Relaxed structures from a DFT study of interstitial H near the interface of SiO2 on the polar faces of GaN

They can include metastable forms and reference structures, such as a clean host or a free molecule. Learned potentials proposed many of the starting structures, and made any amorphous part.

A periodic cell (Ga79H7N75O73Si33, charge +1), relaxed in HSE06:
267
Lattice="11.4786 0 0 -0.4415 11.4701 0 0.483 -0.349 25.1699" pbc="T T T"
N 2.313 8.864 0.426
N 8.458 7.233 0.502
N 4.612 11.128 0.627
N 9.387 4.2 0.692
N 6.255 4.893 0.734
N 3.231 5.749 0.708
N 0.123 6.496 0.703
N 5.424 8.051 0.666
N 1.896 0.47 0.839
N 1.016 3.481 0.845
N 10.72 9.579 0.826
N 10.316 1.198 0.901
N 7.204 1.936 0.905
N 7.73 10.371 0.854
N 4.119 2.734 0.965
Ga 4.069 9.362 1.247
Ga 8.021 5.445 1.265
Ga 1.881 7.067 1.269
Ga 10.265 7.75 1.262
Ga 7.217 8.566 1.346
Ga 1.032 10.106 1.332
Ga 6.782 0.135 1.435
Ga 3.713 0.906 1.375
Ga 8.988 2.45 1.443
Ga 2.767 4.006 1.441
Ga 11.128 4.753 1.362
Ga 5.003 6.204 1.375
Ga 0.565 1.717 1.499
Ga 5.886 3.202 1.532
Ga 9.468 10.905 1.508
N 8.063 5.51 3.247
N 1.902 7.059 3.24
N 10.255 7.787 3.239
N 4.095 9.329 3.218
N 3.682 0.9 3.334
N 11.151 4.737 3.312
N 4.991 6.273 3.302
N 7.192 8.549 3.281
N 1.028 10.081 3.279
N 6.758 0.132 3.365
N 0.587 1.688 3.413
N 8.957 2.45 3.387
N 5.872 3.205 3.437
N 2.771 3.991 3.365
N 9.423 10.857 3.421
Ga 0.123 6.533 3.909
Ga 8.512 7.27 3.943
Ga 5.419 8.06 3.934
Ga 2.349 8.824 3.939
Ga 1.912 0.389 3.975
Ga 10.294 1.183 4.033
Ga 7.198 1.92 4.023
Ga 4.088 2.694 4.011
Ga 1.002 3.486 3.999
Ga 9.38 4.254 3.966
Ga 6.321 5.011 3.984
Ga 3.219 5.783 3.951
Ga 10.746 9.55 3.955
Ga 7.645 10.325 3.99
Ga 4.546 11.092 3.977
N 1.898 0.388 5.918
N 7.178 1.925 5.948
N 1 3.47 5.923
N 9.374 4.254 5.909
N 6.307 5.012 5.922
N 3.232 5.772 5.889
N 0.13 6.53 5.872
N 8.509 7.284 5.896
N 5.428 8.058 5.893
N 2.354 8.835 5.89
N 10.752 9.563 5.899
N 7.64 10.329 5.931
N 4.548 11.096 5.926
N 10.29 1.171 5.97
N 4.08 2.701 5.951
Ga 8.944 2.461 6.543
Ga 11.151 4.738 6.534
Ga 1.909 7.044 6.508
Ga 10.274 7.797 6.541
Ga 6.759 0.136 6.575
Ga 3.653 0.901 6.562
Ga 0.598 1.681 6.572
Ga 5.861 3.226 6.561
Ga 2.752 4.002 6.558
Ga 8.057 5.516 6.595
Ga 4.987 6.278 6.576
Ga 7.192 8.552 6.576
Ga 4.115 9.316 6.58
Ga 1.019 10.087 6.58
Ga 9.421 10.826 6.552
N 1.93 7.048 8.431
N 6.767 0.141 8.523
N 3.645 0.904 8.506
N 0.611 1.671 8.522
N 8.925 2.457 8.464
N 5.847 3.233 8.501
N 2.72 4.013 8.493
N 11.143 4.718 8.472
N 4.991 6.275 8.532
N 10.266 7.8 8.488
N 7.2 8.558 8.533
N 4.13 9.317 8.547
N 1.019 10.094 8.549
N 9.439 10.812 8.494
N 8.034 5.511 8.552
Ga 10.272 1.176 9.016
Ga 0.161 6.522 9.003
Ga 7.167 1.952 9.131
Ga 4.052 2.732 9.063
Ga 9.375 4.224 9.132
Ga 2.335 8.797 9.144
Ga 4.548 11.135 9.126
Ga 1.91 0.398 9.231
Ga 0.978 3.463 9.189
Ga 6.266 4.988 9.243
Ga 3.217 5.775 9.178
Ga 8.515 7.285 9.199
Ga 5.464 8.027 9.208
Ga 10.751 9.545 9.21
Ga 7.677 10.343 9.167
N 10.235 1.187 10.888
N 3.988 2.761 10.943
N 0.222 6.523 10.867
N 7.125 1.959 11.075
N 9.356 4.209 11.067
N 3.228 5.768 11.097
N 2.376 8.804 11.089
N 7.743 10.372 11.11
N 4.535 11.153 11.103
N 0.897 3.433 11.206
N 8.511 7.272 11.172
N 5.485 8.054 11.221
N 10.792 9.488 11.243
N 1.931 0.408 11.282
N 6.217 4.959 11.252
Ga 4.131 9.344 11.469
Ga 11.103 4.846 11.606
Ga 6.801 0.163 11.693
Ga 3.749 1.051 11.732
Ga 0.435 1.575 11.699
Ga 8.923 2.417 11.659
Ga 5.719 3.121 11.72
Ga 10.348 7.598 11.668
Ga 9.541 10.911 11.672
Ga 2.716 4.001 11.785
Ga 8.02 5.453 11.771
Ga 1.895 7.002 11.78
Ga 7.273 8.623 11.878
Ga 1.095 10.035 11.919
Ga 4.912 6.271 11.959
O 10.622 6.048 13.056
O 10.963 0.338 13.173
O 4.875 2.055 13.201
H 2.729 3.933 13.314
H 1.675 6.933 13.292
O 6.648 -0.157 13.432
O 8.946 1.994 13.419
O 8.182 5.314 13.56
O 7.409 8.95 13.667
O 1.464 9.757 13.664
O 4.779 6.394 13.783
Si 9.828 0.933 14.242
Si 9.601 5.58 14.246
Si 7.08 10.366 14.386
O 8.504 11.125 14.729
Si 4.946 2.42 14.807
O 6.044 3.63 14.889
O 3.13 8.06 14.942
Si 2.373 9.484 14.948
O 10.137 4.25 14.963
O 3.548 10.615 14.952
Si 3.917 6.663 15.121
O 3.497 2.901 15.333
O 2.814 5.47 15.315
O 9.615 6.817 15.29
O 10.579 1.68 15.46
O 5.41 1.187 15.729
O 0.97 3.497 15.683
O 6.112 10.243 15.694
Si 10.883 3.202 15.932
Si 2.481 4.013 15.924
O 7.361 5.828 16.048
Si 4.741 11.066 15.953
Si 6.765 4.303 16.175
O 1.52 9.586 16.307
Si 8.51 6.93 16.449
O 4.776 6.765 16.537
O 7.892 3.288 16.714
O 8.177 8.506 16.674
O 10.484 9.859 16.863
O 5.616 4.429 17.316
O 10.339 3.34 17.47
O 2.606 4.109 17.511
Si 0.477 9.582 17.505
Si 9.007 9.638 17.494
O 4.25 10.779 17.471
O 8.094 10.959 17.69
Si 5.259 5.921 17.855
O 9.1 6.462 17.881
Si 8.813 3.196 18.049
O 0.526 8.153 18.294
O 0.885 10.77 18.55
O 6.584 6.414 18.703
O 8.559 1.812 18.826
Si 2.736 4.854 18.913
O 4.046 5.812 18.916
Si 4.873 -0.188 18.988
Si 7.997 0.314 18.989
O 9.372 9.199 19.019
O 8.352 4.35 19.101
Si 8.119 5.954 19.067
O 6.407 0.263 19.161
O 3.969 1.135 19.238
O 1.444 5.783 19.221
Si 0.968 7.281 19.583
O 2.9 3.638 19.949
O 4.014 10.042 19.993
Si 1.173 -0.151 20.067
O 1.646 1.379 20.288
Si 3.122 2.08 20.252
O 2.246 8.024 20.253
O 8.136 11.085 20.341
Si 9.413 10.109 20.361
O 8.581 6.609 20.468
O 10.683 11.095 20.513
O 11.21 7.148 20.643
Si 2.842 9.371 20.889
O 1.663 10.444 21.064
Si 9.747 7.375 21.283
O 9.438 8.955 21.48
O 3.987 2.151 21.616
O 5.313 -0.013 22.405
O 3.293 8.917 22.442
Si 4.817 1.468 22.789
O 9.657 6.808 22.832
H 4.689 8.916 22.794
O 5.57 8.953 23.332
O 6.048 2.212 23.547
O 4.936 4.467 23.508
O 11.052 4.611 23.525
O 1.156 7.647 23.484
O 9.789 2.229 23.622
O 8.366 4.41 23.628
O 2.341 5.051 23.552
O 6.977 6.559 23.626
O 1.11 1.167 23.728
O 7.803 -0.264 23.791
O 4.3 6.904 23.785
O 8.162 8.644 23.837
Si 2.293 8.704 23.796
O 1.706 10.214 23.838
O 9.914 10.62 23.839
O 3.682 1.086 23.945
Ga 0.771 5.896 23.917
Si 8.525 7.068 23.943
Ga 5.62 10.81 23.889
Si 9.798 3.771 24.039
Ga 6.615 3.974 23.956
Ga 10.849 0.88 24.101
Si 3.787 5.369 24.088
Si 5.758 7.513 24.112
Si 2.319 0.293 24.256
Si 8.451 10.16 24.265
H 1.509 3.078 24.994
H 11.14 9.357 24.983
H 7.669 1.554 25.052
H 4.666 2.396 25.121

A periodic cell (Ga79H7N75O73Si33, net moment 1 μB), relaxed in HSE06:
267
Lattice="11.4786 0 0 -0.4415 11.4701 0 0.483 -0.349 25.1699" pbc="T T T"
N 8.491 7.269 0.535
N 2.315 8.873 0.453
N 4.601 11.154 0.609
N 5.414 8.062 0.716
N 9.423 4.218 0.764
N 3.221 5.797 0.829
N 0.14 6.501 0.754
N 10.724 9.605 0.843
N 1.897 0.485 0.857
N 10.323 1.229 0.926
N 7.21 1.982 0.882
N 4.13 2.77 0.935
N 1.043 3.496 0.887
N 7.723 10.406 0.859
N 6.302 5.038 1.114
Ga 4.078 9.399 1.23
Ga 3.729 0.933 1.332
Ga 8.12 5.515 1.315
Ga 1.878 7.109 1.315
Ga 10.284 7.777 1.27
Ga 7.208 8.598 1.345
Ga 1.044 10.12 1.333
Ga 6.76 0.169 1.381
Ga 11.161 4.764 1.411
Ga 0.578 1.732 1.514
Ga 8.987 2.47 1.465
Ga 5.888 3.224 1.484
Ga 2.791 4.03 1.483
Ga 4.955 6.33 1.47
Ga 9.463 10.928 1.504
N 4.098 9.36 3.236
N 6.759 0.166 3.345
N 3.688 0.937 3.324
N 8.094 5.544 3.307
N 1.901 7.091 3.293
N 10.266 7.815 3.262
N 7.199 8.579 3.298
N 1.034 10.107 3.295
N 0.593 1.711 3.435
N 8.962 2.473 3.412
N 5.879 3.232 3.422
N 2.782 4.012 3.406
N 11.168 4.757 3.36
N 4.984 6.318 3.394
N 9.428 10.881 3.428
Ga 0.126 6.561 3.935
Ga 1.927 0.414 3.972
Ga 10.299 1.203 4.038
Ga 7.195 1.943 4.015
Ga 4.104 2.715 4.013
Ga 1.015 3.501 4.024
Ga 9.395 4.272 3.994
Ga 6.33 5.036 3.99
Ga 3.212 5.81 3.989
Ga 8.522 7.313 3.966
Ga 5.425 8.11 3.964
Ga 2.358 8.857 3.956
Ga 10.754 9.579 3.96
Ga 7.643 10.361 3.978
Ga 4.55 11.126 3.96
N 1.905 0.411 5.926
N 9.382 4.272 5.939
N 6.314 5.032 5.939
N 3.231 5.793 5.927
N 0.132 6.552 5.903
N 8.513 7.313 5.923
N 5.434 8.089 5.926
N 2.359 8.86 5.914
N 10.756 9.587 5.913
N 7.642 10.357 5.934
N 4.552 11.122 5.927
N 10.295 1.192 5.983
N 7.181 1.948 5.951
N 4.09 2.722 5.962
N 1.006 3.488 5.951
Ga 8.946 2.478 6.548
Ga 1.911 7.07 6.526
Ga 6.761 0.16 6.572
Ga 3.66 0.923 6.563
Ga 0.604 1.697 6.579
Ga 5.868 3.247 6.566
Ga 2.76 4.019 6.572
Ga 11.158 4.759 6.55
Ga 8.062 5.539 6.603
Ga 4.993 6.302 6.582
Ga 10.279 7.822 6.555
Ga 7.197 8.583 6.588
Ga 4.118 9.347 6.59
Ga 1.023 10.112 6.586
Ga 9.421 10.848 6.554
N 6.769 0.16 8.528
N 3.648 0.922 8.513
N 0.614 1.687 8.535
N 8.926 2.472 8.475
N 5.851 3.249 8.511
N 2.724 4.03 8.509
N 11.147 4.735 8.491
N 4.995 6.293 8.544
N 1.931 7.068 8.451
N 10.269 7.819 8.505
N 7.204 8.579 8.549
N 9.439 10.831 8.502
N 8.038 5.529 8.566
N 4.131 9.338 8.561
N 1.021 10.114 8.561
Ga 10.274 1.192 9.021
Ga 0.162 6.54 9.015
Ga 7.169 1.967 9.136
Ga 4.056 2.748 9.068
Ga 9.377 4.239 9.136
Ga 4.551 11.155 9.13
Ga 1.914 0.415 9.236
Ga 0.982 3.479 9.195
Ga 6.269 5.005 9.246
Ga 3.22 5.793 9.184
Ga 8.517 7.303 9.206
Ga 5.466 8.046 9.211
Ga 2.337 8.817 9.152
Ga 10.752 9.564 9.215
Ga 7.679 10.364 9.172
N 10.237 1.2 10.897
N 3.989 2.774 10.948
N 0.221 6.537 10.88
N 7.125 1.972 11.083
N 9.358 4.219 11.073
N 3.229 5.782 11.105
N 2.377 8.817 11.1
N 7.743 10.386 11.117
N 4.535 11.168 11.106
N 0.899 3.446 11.215
N 8.511 7.284 11.181
N 5.485 8.067 11.229
N 10.79 9.501 11.247
N 1.932 0.42 11.295
N 6.217 4.97 11.255
Ga 4.132 9.359 11.471
Ga 11.104 4.858 11.613
Ga 6.8 0.175 11.698
Ga 3.751 1.064 11.742
Ga 0.439 1.59 11.696
Ga 8.923 2.429 11.666
Ga 5.719 3.133 11.721
Ga 10.348 7.612 11.674
Ga 9.54 10.922 11.678
Ga 2.72 4.015 11.789
Ga 8.02 5.463 11.77
Ga 1.896 7.015 11.788
Ga 7.271 8.634 11.879
Ga 1.092 10.046 11.924
Ga 4.914 6.282 11.962
O 10.619 6.047 13.067
O 10.946 0.327 13.182
O 4.859 2.043 13.201
H 2.736 3.94 13.317
H 1.673 6.932 13.299
O 6.631 -0.162 13.432
O 8.933 1.987 13.423
O 8.177 5.304 13.557
O 7.401 8.95 13.669
O 1.439 9.739 13.667
O 4.785 6.377 13.787
Si 9.812 0.924 14.246
Si 9.592 5.573 14.248
Si 7.061 10.362 14.389
O 8.48 11.125 14.739
Si 4.927 2.402 14.808
O 6.031 3.606 14.884
O 3.138 8.051 14.923
Si 2.353 9.461 14.947
O 10.122 4.24 14.965
O 3.515 10.606 14.955
Si 3.914 6.649 15.118
O 3.479 2.891 15.33
O 2.801 5.46 15.297
O 9.596 6.806 15.293
O 10.569 1.669 15.46
O 5.386 1.168 15.729
O 0.955 3.488 15.673
O 6.084 10.227 15.686
Si 10.87 3.191 15.932
Si 2.465 4.008 15.916
O 7.345 5.797 16.036
Si 4.713 11.047 15.957
Si 6.751 4.275 16.174
O 1.489 9.52 16.296
Si 8.486 6.902 16.45
O 4.761 6.741 16.538
O 7.876 3.255 16.706
O 8.134 8.473 16.672
O 10.449 9.801 16.844
O 5.598 4.404 17.309
O 10.323 3.319 17.468
O 2.586 4.115 17.499
Si 0.441 9.515 17.494
Si 8.975 9.601 17.49
O 4.226 10.749 17.466
O 8.069 10.928 17.68
Si 5.244 5.895 17.857
O 9.082 6.426 17.873
Si 8.796 3.162 18.045
O 0.48 8.087 18.277
O 0.849 10.705 18.525
O 6.574 6.386 18.689
O 8.546 1.775 18.815
Si 2.719 4.836 18.915
O 4.035 5.785 18.918
Si 4.844 -0.23 18.994
Si 7.971 0.278 18.984
O 9.337 9.159 19.01
O 6.381 0.241 19.143
O 8.336 4.317 19.09
Si 8.104 5.922 19.066
O 3.936 1.097 19.219
O 1.435 5.762 19.237
Si 0.948 7.262 19.594
O 2.881 3.602 19.923
Si 1.144 -0.194 20.035
O 3.99 9.996 19.972
O 1.556 1.364 20.168
Si 3.044 2.029 20.207
O 2.205 8.041 20.235
O 8.112 11.046 20.331
Si 9.386 10.062 20.357
O 8.57 6.576 20.456
O 10.659 11.04 20.492
O 11.19 7.109 20.65
Si 2.84 9.355 20.934
O 1.674 10.474 21.043
Si 9.728 7.328 21.297
H 6.672 4.374 21.51
O 9.425 8.911 21.472
O 3.806 2.047 21.62
O 5.221 -0.132 22.306
O 3.213 8.887 22.453
Si 4.749 1.341 22.697
O 9.616 6.736 22.824
Ga 6.607 3.902 22.967
O 6.009 2.148 23.257
O 5.71 8.937 23.442
O 1.163 7.589 23.546
O 9.803 2.269 23.642
O 11.019 4.64 23.596
O 1.133 1.184 23.745
O 2.427 4.953 23.669
O 7.009 6.591 23.698
O 7.762 -0.24 23.804
O 4.325 6.835 23.801
Si 2.293 8.684 23.789
Ga 5.587 10.682 23.772
O 9.9 10.699 23.845
O 8.246 4.321 23.894
O 8.342 8.674 23.854
O 1.64 10.181 23.888
O 3.707 0.998 23.953
O 5.125 4.398 24.008
Ga 0.841 5.836 23.971
Si 8.54 7.093 23.968
Ga 10.867 0.93 24.12
Si 9.757 3.795 24.116
Si 5.752 7.539 24.115
Si 3.871 5.327 24.223
Si 2.313 0.264 24.267
Si 8.441 10.207 24.26
H 7.689 1.62 25.027
H 1.548 3.103 25.035
H 11.151 9.376 24.998
H 4.674 2.508 25.09
